Relaxed surfaces of CrTi23O48 (P1)

Miller indices refer to the conventional cell with roughly a = 6.4 Å, b = 7.5 Å, c = 19.6 Å, alpha = 90.0°, beta = 106.3°, gamma = 73.0°. A slab's termination, or an adsorbate's site, needn't be the most stable one. Unless it was free, the lattice is the bulk crystal's, which may come from another functional.

A (001) slab (1 Cr, 48 O and 23 Ti atoms, net moment 2 μB), relaxed in r2SCAN+U with the first 24 atoms held:
72
Lattice="6.3916 0 0 2.1849 7.1475 0 0 0 31.8674" pbc="T T F"
O 3.6 2.81 6.102
O 4.694 6.382 6.12
O 5.226 0.36 6.298
O 6.321 3.931 6.296
O 2.019 5.248 6.344
O 0.929 1.672 6.353
Ti 5.307 2.286 6.645
Ti 1.922 3.325 6.631
Ti 3.016 6.894 6.637
Ti 6.404 5.86 6.667
O 5.177 2.327 8.414
O 2.059 3.298 8.446
O 6.29 5.895 8.433
O 3.143 6.839 8.453
Ti 5.313 2.286 10.248
Ti 1.848 3.346 10.206
Ti 2.941 6.916 10.212
O 5.228 0.358 10.265
O 6.32 3.932 10.263
Ti 6.411 5.857 10.288
O 0.939 1.669 10.609
O 3.604 2.811 10.748
O 2.037 5.24 10.657
O 4.699 6.378 10.76
O 5.439 2.254 12.361
O 6.538 5.815 12.389
O 1.726 3.417 12.494
O 2.785 6.931 12.491
O 2.705 1.131 12.831
Ti 0.798 1.702 12.897
Ti 3.725 2.774 12.859
O 3.829 4.693 12.893
Cr 1.954 5.27 12.869
Ti 4.857 6.331 12.868
O 0.582 1.774 14.646
O 1.734 5.333 14.573
O 3.9 2.68 14.709
O 5.009 6.325 14.719
Ti 3.686 2.779 16.446
Ti 0.746 1.726 16.49
O 1.748 3.381 16.48
Ti 1.847 5.299 16.463
Ti 4.782 6.358 16.454
O 2.835 6.942 16.484
O 3.861 4.68 16.846
O 2.753 1.114 16.875
O 5.434 2.246 17
O 6.536 5.821 16.983
O 0.885 1.682 18.613
O 1.983 5.255 18.586
O 3.548 2.824 18.766
O 4.645 6.395 18.758
O 4.56 0.559 19.073
Ti 2.642 1.146 19.14
Ti 5.566 2.206 19.135
O 5.652 4.135 19.07
Ti 3.734 4.719 19.137
Ti 6.665 5.778 19.123
O 2.445 1.205 20.913
O 3.533 4.783 20.908
O 6.808 5.736 20.948
O 5.706 2.166 20.958
Ti 2.576 1.167 22.72
Ti 5.581 2.204 22.732
Ti 3.668 4.741 22.717
Ti 6.675 5.777 22.723
O 3.572 2.818 23.016
O 4.664 6.39 23.012
O 4.57 0.558 23.077
O 5.663 4.133 23.075
O 0.897 1.681 23.261
O 1.99 5.255 23.255

A (001) slab with H added as an adsorbate (1 Cr, 1 H, 48 O and 23 Ti atoms, net moment 3 μB), relaxed in r2SCAN+U with the first 24 atoms held:
73
Lattice="6.3916 0 0 2.1849 7.1475 0 0 0 31.8674" pbc="T T F"
O 0.893 1.681 6.102
O 1.985 5.255 6.105
O 4.567 0.557 6.296
O 3.569 2.818 6.342
O 5.661 4.133 6.298
O 4.662 6.39 6.346
Ti 2.572 1.168 6.631
Ti 5.578 2.203 6.647
Ti 3.664 4.742 6.632
Ti 6.672 5.777 6.655
O 2.433 1.209 8.443
O 5.704 2.164 8.416
O 3.52 4.788 8.445
O 6.806 5.736 8.425
Ti 2.637 1.149 10.207
Ti 3.729 4.723 10.205
O 4.562 0.559 10.277
Ti 5.564 2.208 10.252
O 5.655 4.135 10.276
Ti 6.663 5.779 10.263
O 3.552 2.824 10.609
O 4.648 6.394 10.617
O 0.882 1.685 10.763
O 1.981 5.257 10.788
O 5.431 2.25 12.371
O 6.513 5.824 12.401
O 2.771 1.109 12.492
O 3.86 4.681 12.554
Ti 0.748 1.709 12.835
Ti 3.661 2.793 12.894
O 1.769 3.345 12.874
Ti 4.774 6.353 12.888
O 2.866 6.964 12.862
Ti 1.83 5.299 13.019
O 6.933 1.781 14.719
O 3.894 2.703 14.678
O 4.98 6.312 14.678
O 1.708 5.343 14.761
Ti 0.764 1.722 16.431
Ti 3.676 2.801 16.467
Ti 4.776 6.358 16.461
O 2.675 1.139 16.551
O 3.78 4.705 16.571
Cr 1.898 5.285 16.624
O 1.669 3.361 16.943
O 2.77 7.011 16.97
O 5.391 2.263 17.073
O 6.445 5.849 17.085
O 3.547 2.817 18.686
O 4.62 6.405 18.737
O 1.979 5.261 18.758
O 0.881 1.687 18.889
Ti 5.252 2.301 19.079
Ti 1.785 3.359 19.097
O 6.267 3.953 19.137
Ti 6.329 5.872 19.057
Ti 2.863 6.955 19.089
O 5.151 0.38 19.167
O 2.07 3.331 20.922
O 5.124 2.404 21.01
O 6.181 5.874 21.026
O 3.009 6.854 20.972
Ti 5.229 2.249 22.712
Ti 1.969 3.324 22.687
Ti 6.271 5.972 22.729
Ti 2.875 6.927 22.704
O 0.762 1.842 22.985
O 1.789 5.202 23.027
O 5.124 0.387 23.127
O 4.523 6.471 23.318
O 3.517 2.772 23.354
O 5.803 4.103 23.458
H 4.992 4.317 23.942

A (001) slab with H added as an adsorbate (1 Cr, 1 H, 48 O and 23 Ti atoms, net moment 3 μB), relaxed in r2SCAN+U with the first 24 atoms held:
73
Lattice="6.3916 0 0 2.1849 7.1475 0 0 0 31.8674" pbc="T T F"
O 0.893 1.681 6.102
O 1.985 5.255 6.105
O 4.567 0.557 6.296
O 3.569 2.818 6.342
O 5.661 4.133 6.298
O 4.662 6.39 6.346
Ti 2.572 1.168 6.631
Ti 5.578 2.203 6.647
Ti 3.664 4.742 6.632
Ti 6.672 5.777 6.655
O 2.433 1.209 8.443
O 5.704 2.164 8.416
O 3.52 4.788 8.445
O 6.806 5.736 8.425
Ti 2.637 1.149 10.207
Ti 3.729 4.723 10.205
O 4.562 0.559 10.277
Ti 5.564 2.208 10.252
O 5.655 4.135 10.276
Ti 6.663 5.779 10.263
O 3.552 2.824 10.609
O 4.648 6.394 10.617
O 0.882 1.685 10.763
O 1.981 5.257 10.788
O 5.432 2.249 12.374
O 6.516 5.821 12.404
O 2.772 1.109 12.493
O 3.859 4.681 12.557
Ti 0.751 1.707 12.832
Ti 3.665 2.792 12.901
O 1.772 3.344 12.879
Ti 4.779 6.352 12.891
O 2.866 6.966 12.869
Ti 1.834 5.296 13.021
O 0.55 1.788 14.724
O 3.898 2.703 14.686
O 4.98 6.311 14.678
O 1.71 5.338 14.764
Ti 0.774 1.719 16.43
Ti 3.691 2.798 16.478
Ti 4.79 6.351 16.467
O 2.683 1.139 16.554
O 3.787 4.699 16.576
Cr 1.902 5.28 16.628
O 1.677 3.355 16.97
O 2.773 7.012 16.97
O 5.403 2.268 17.09
O 6.453 5.838 17.079
O 3.552 2.813 18.718
O 4.628 6.408 18.708
O 1.984 5.255 18.754
O 0.904 1.683 18.933
O 5.17 0.378 19.142
Ti 5.26 2.296 19.099
Ti 1.784 3.362 19.099
Ti 6.33 5.876 19.071
Ti 2.87 6.948 19.075
O 6.274 3.949 19.155
O 3.039 6.749 20.95
O 5.17 2.331 21.03
O 2.063 3.412 20.967
O 6.17 5.936 20.992
Ti 5.321 2.291 22.733
Ti 1.932 3.259 22.7
Ti 6.246 5.906 22.716
Ti 2.976 6.967 22.674
O 0.934 1.681 23.02
O 5.285 0.249 23.051
O 6.431 4.003 23.052
O 3.64 2.767 23.322
O 4.66 6.463 23.348
O 2.382 5.127 23.434
H 3.175 4.92 23.951

A (001) slab with H added as an adsorbate (1 Cr, 1 H, 48 O and 23 Ti atoms, net moment 3 μB), relaxed in r2SCAN+U with the first 24 atoms held:
73
Lattice="6.3916 0 0 2.1849 7.1475 0 0 0 31.8674" pbc="T T F"
O 3.6 2.81 6.102
O 4.694 6.382 6.12
O 5.226 0.36 6.298
O 6.321 3.931 6.296
O 2.019 5.248 6.344
O 0.929 1.672 6.353
Ti 5.307 2.286 6.645
Ti 1.922 3.325 6.631
Ti 3.016 6.894 6.637
Ti 6.404 5.86 6.667
O 5.177 2.327 8.414
O 2.059 3.298 8.446
O 6.29 5.895 8.433
O 3.143 6.839 8.453
Ti 5.313 2.286 10.248
Ti 1.848 3.346 10.206
Ti 2.941 6.916 10.212
O 5.228 0.358 10.265
O 6.32 3.932 10.263
Ti 6.411 5.857 10.288
O 0.939 1.669 10.609
O 3.604 2.811 10.748
O 2.037 5.24 10.657
O 4.699 6.378 10.76
O 5.439 2.252 12.366
O 6.518 5.823 12.366
O 1.736 3.34 12.496
O 2.833 6.988 12.487
Cr 1.961 5.265 12.748
Ti 3.717 2.784 12.841
Ti 4.847 6.333 12.846
O 2.744 1.116 12.883
Ti 0.811 1.693 12.881
O 3.848 4.683 12.859
O 0.592 1.766 14.686
O 3.935 2.708 14.735
O 1.756 5.329 14.652
O 5.023 6.276 14.746
Ti 3.707 2.774 16.444
Ti 1.885 5.281 16.353
Ti 0.789 1.701 16.469
Ti 4.813 6.343 16.454
O 1.823 3.338 16.56
O 2.924 6.938 16.571
O 3.915 4.665 16.943
O 2.825 1.094 16.95
O 5.482 2.238 17.071
O 6.584 5.811 17.07
O 0.936 1.673 18.691
O 2.046 5.241 18.752
O 4.695 6.379 18.849
O 3.606 2.811 18.856
O 4.612 0.544 19.139
Ti 2.696 1.127 19.115
Ti 5.621 2.201 19.087
Ti 3.789 4.706 19.107
Ti 6.726 5.769 19.072
O 5.728 4.114 19.156
O 2.433 1.205 20.945
O 5.749 2.102 21.017
O 3.653 4.755 20.985
O 6.884 5.763 21.033
Ti 2.524 1.18 22.705
Ti 5.651 2.253 22.721
Ti 3.797 4.714 22.718
Ti 6.79 5.676 22.736
O 3.727 2.667 23.012
O 4.884 6.443 23.028
O 5.762 4.114 23.142
O 2.15 5.187 23.326
O 0.965 1.72 23.362
O 5.059 0.406 23.471
H 5.875 0.19 23.947

A (001) slab with H added as an adsorbate (1 Cr, 1 H, 48 O and 23 Ti atoms, net moment 3 μB), relaxed in r2SCAN+U with the first 24 atoms held:
73
Lattice="6.3916 0 0 2.1849 7.1475 0 0 0 31.8674" pbc="T T F"
O 3.6 2.81 6.102
O 4.694 6.382 6.12
O 5.226 0.36 6.298
O 6.321 3.931 6.296
O 2.019 5.248 6.344
O 0.929 1.672 6.353
Ti 5.307 2.286 6.645
Ti 1.922 3.325 6.631
Ti 3.016 6.894 6.637
Ti 6.404 5.86 6.667
O 5.177 2.327 8.414
O 2.059 3.298 8.446
O 6.29 5.895 8.433
O 3.143 6.839 8.453
Ti 5.313 2.286 10.248
Ti 1.848 3.346 10.206
Ti 2.941 6.916 10.212
O 5.228 0.358 10.265
O 6.32 3.932 10.263
Ti 6.411 5.857 10.288
O 0.939 1.669 10.609
O 3.604 2.811 10.748
O 2.037 5.24 10.657
O 4.699 6.378 10.76
O 5.438 2.251 12.37
O 6.515 5.823 12.364
O 1.73 3.34 12.492
O 2.832 6.992 12.485
Cr 1.955 5.268 12.749
Ti 3.714 2.779 12.846
Ti 4.843 6.333 12.846
O 2.747 1.119 12.888
Ti 0.801 1.7 12.89
O 3.841 4.686 12.862
O 0.586 1.771 14.692
O 3.924 2.709 14.743
O 1.747 5.33 14.653
O 5.009 6.284 14.749
Ti 1.878 5.289 16.351
Ti 0.783 1.714 16.472
Ti 3.706 2.771 16.454
Ti 4.801 6.353 16.456
O 1.806 3.342 16.569
O 2.9 6.943 16.576
O 2.815 1.094 16.949
O 3.9 4.668 16.945
O 5.475 2.239 17.082
O 6.564 5.804 17.069
O 0.933 1.671 18.715
O 3.592 2.81 18.846
O 2.028 5.241 18.759
O 4.674 6.386 18.849
O 4.606 0.545 19.134
Ti 2.684 1.135 19.14
Ti 5.612 2.192 19.113
Ti 3.77 4.708 19.096
Ti 6.705 5.766 19.06
O 5.709 4.119 19.158
O 2.493 1.214 20.98
O 5.716 2.124 21.029
O 3.6 4.733 20.979
O 6.806 5.774 21.028
Ti 2.593 1.179 22.738
Ti 5.609 2.155 22.749
Ti 3.813 4.661 22.696
Ti 6.593 5.829 22.714
O 4.657 6.377 23.037
O 3.61 2.787 23.105
O 5.677 4.119 23.092
O 4.621 0.521 23.157
O 0.951 1.747 23.345
O 1.935 4.989 23.44
H 1.66 4.118 23.772
